Relaxed crystal structures

Ba3Ge2N2 (P21/m), relaxed in PBE:
{"group": "P2_1/m", "cell": {"a": 9.706, "b": 4.073, "c": 10.191, "beta": 113.67}, "sites": [["Ba", "2e", 0.0267, 0.25, 0.1729], ["Ba", "2e", 0.6167, 0.25, 0.8582], ["Ba", "2e", 0.8139, 0.25, 0.441], ["Ge", "2e", 0.2469, 0.25, 0.8469], ["Ge", "2e", 0.421, 0.25, 0.4448], ["N", "2e", 0.0695, 0.25, 0.6747], ["N", "2e", 0.181, 0.25, -0.0004]]}
